Relaxed point defects in ScW2N4 (Pnnm)

Each is one defect in a periodic cell, named by the atoms that it adds and removes. Nearby atoms may have rearranged, and its site needn't be the most stable one. Unless it was free, the lattice is the bulk crystal's, which may come from another functional.

One N vacancy (N47Sc12W24), relaxed in r2SCAN:
83
Lattice="0 10.0188 0 0 -5.0094 -8.8382 -10.7611 0 0" pbc="T T T"
N -9.382 -4.138 -7.386
N -6.91 -4.064 -7.383
Sc -5.378 -2.495 -7.37
N -3.847 -0.947 -7.37
W -7.981 -0.759 -7.365
N -1.374 -0.85 -7.375
N -9.381 0.82 -7.377
W -2.773 0.767 -7.36
N -6.906 0.931 -7.356
Sc -5.382 2.514 -7.364
N -3.857 4.066 -7.359
N -1.388 4.148 -7.364
W -8.02 4.229 -7.369
W -2.761 5.777 -7.365
W -8.139 -3.267 -5.907
W -2.624 -1.738 -5.893
N -9.219 -1.555 -5.934
N -6.751 -1.645 -5.905
Sc -0.007 -0.012 -5.895
N -4.008 1.644 -5.891
N -1.538 1.557 -5.895
W -8.148 1.739 -5.886
W -2.626 3.27 -5.89
N -9.233 3.449 -5.889
N -6.771 3.359 -5.889
Sc -0.013 5.02 -5.893
N -1.535 6.568 -5.893
N -4.002 6.656 -5.894
N -3.848 -0.95 -4.422
N -1.379 -0.861 -4.418
W -8.012 -0.767 -4.413
W -2.76 0.765 -4.42
N -9.388 0.86 -4.413
N -6.928 0.944 -4.415
Sc -5.377 2.5 -4.416
N -3.848 4.06 -4.416
N -1.379 4.148 -4.42
W -8.012 4.243 -4.425
W -2.76 5.774 -4.418
N -9.388 5.869 -4.425
N -6.928 5.953 -4.423
Sc -5.377 7.509 -4.423
W -8.148 6.749 -2.952
N -9.233 -1.56 -2.949
N -6.771 -1.65 -2.949
Sc -0.013 0.011 -2.945
N -4.002 1.647 -2.944
N -1.535 1.559 -2.945
W -8.139 1.742 -2.932
W -2.624 3.272 -2.945
N -6.751 3.364 -2.933
N -9.219 3.455 -2.904
Sc -0.007 4.998 -2.944
N -1.538 6.567 -2.943
N -4.008 6.653 -2.947
W -2.626 8.279 -2.948
W -8.02 -0.781 -1.469
W -2.761 0.767 -1.473
N -9.382 0.871 -1.452
N -6.91 0.945 -1.455
Sc -5.378 2.515 -1.468
N -3.847 4.062 -1.468
N -1.374 4.16 -1.463
W -7.981 4.25 -1.473
N -9.381 5.83 -1.462
W -2.773 5.776 -1.478
N -6.906 5.941 -1.482
Sc -5.382 7.523 -1.474
N -3.857 9.076 -1.479
N -1.388 9.158 -1.474
N -4 1.648 0
N -1.531 1.557 0
W -8.12 1.71 0
W -2.615 3.27 0
N -6.804 3.363 0
Sc -0.094 5.168 0
N -1.547 6.598 0
W -8.139 6.715 0
N -4.011 6.657 0
W -2.645 8.295 0
N -9.242 8.44 0
N -6.777 8.36 0
Sc -0.016 9.996 0
